Relaxed structures from a DFT study of a free-standing (110) film of 12 cation layers cut from rock salt (Fm-3m) ZnO; bare

They can include metastable forms, forms that only their symmetry keeps from distorting, and reference structures, such as a clean host or a free molecule. Many lattices were held, and may come from another functional. Learned potentials proposed many of the starting structures, and made any amorphous part.

A film (12 O and 12 Zn atoms), relaxed in r2SCAN+rVV10:
24
Lattice="3.0118 0 0 0 4.2594 0 0 0 30.5" pbc="T T F"
O 3.002 2.145 7.02
Zn 3.002 0.017 7.084
O 1.495 0.016 8.444
Zn 1.496 2.147 8.375
Zn 3.002 0.018 10.013
O 2.999 2.147 9.988
O 1.494 0.018 11.48
Zn 1.496 2.148 11.464
Zn 3.003 0.019 13
O 3.001 2.148 12.991
O 1.496 0.019 14.496
Zn 1.498 2.15 14.49
Zn 3.004 0.02 16.01
O 3.003 2.149 16.004
O 1.497 0.019 17.509
Zn 1.498 2.15 17.5
Zn 3.003 0.02 19.036
O 3.002 2.148 19.02
O 1.495 0.018 20.512
Zn 1.497 2.149 20.487
Zn 3.003 0.018 22.125
O 3.002 2.147 22.056
Zn 1.497 2.147 23.415
O 1.497 0.017 23.48

A film (12 O and 12 Zn atoms), relaxed in r2SCAN+rVV10:
24
Lattice="3.0118 0 0 0 4.2594 0 0 0 31" pbc="T T F"
O 2.479 2.471 6.993
Zn 0.971 3.529 7.284
Zn 2.488 1.66 8.729
O 1.019 0.349 8.853
O 2.885 2.185 10.572
Zn 0.081 4.171 10.581
O 1.54 0.01 12.013
Zn 1.454 2.104 11.983
O 0.018 2.128 13.527
Zn 3.011 4.25 13.541
Zn 1.505 2.124 15.02
O 1.502 4.255 15.029
O 2.998 2.125 16.535
Zn 3.002 4.253 16.542
Zn 1.492 2.123 18.03
O 1.49 4.254 18.038
O 2.996 2.124 19.548
Zn 2.999 4.253 19.565
Zn 1.497 2.123 21.013
O 1.494 4.254 21.039
O 0.003 2.124 22.582
Zn 0.004 4.251 22.652
Zn 1.51 2.119 23.942
O 1.512 4.254 24.007

A film (12 O and 12 Zn atoms), relaxed in r2SCAN+rVV10:
24
Lattice="3.0118 0 0 0 4.2594 0 0 0 31.6" pbc="T T F"
O 0.573 2.478 7.014
Zn 2.08 3.535 7.302
Zn 0.562 1.666 8.75
O 2.032 0.357 8.87
O 0.153 2.196 10.59
Zn 2.951 4.181 10.603
O 1.489 0.023 12.033
Zn 1.579 2.117 11.999
O 3.001 2.147 13.546
Zn 0.006 0.013 13.563
O 1.509 0.017 15.048
Zn 1.507 2.148 15.034
Zn 0.001 0.018 16.565
O 0.002 2.147 16.552
Zn 1.51 2.143 18.037
O 1.492 0.017 18.055
O 2.988 2.153 19.567
Zn 0.065 4.248 19.601
O 1.651 0.066 21.01
Zn 1.435 2.05 20.997
O 0.521 2.487 22.731
Zn 2.062 3.796 22.85
Zn 0.57 1.405 24.299
O 2.075 0.347 24.586
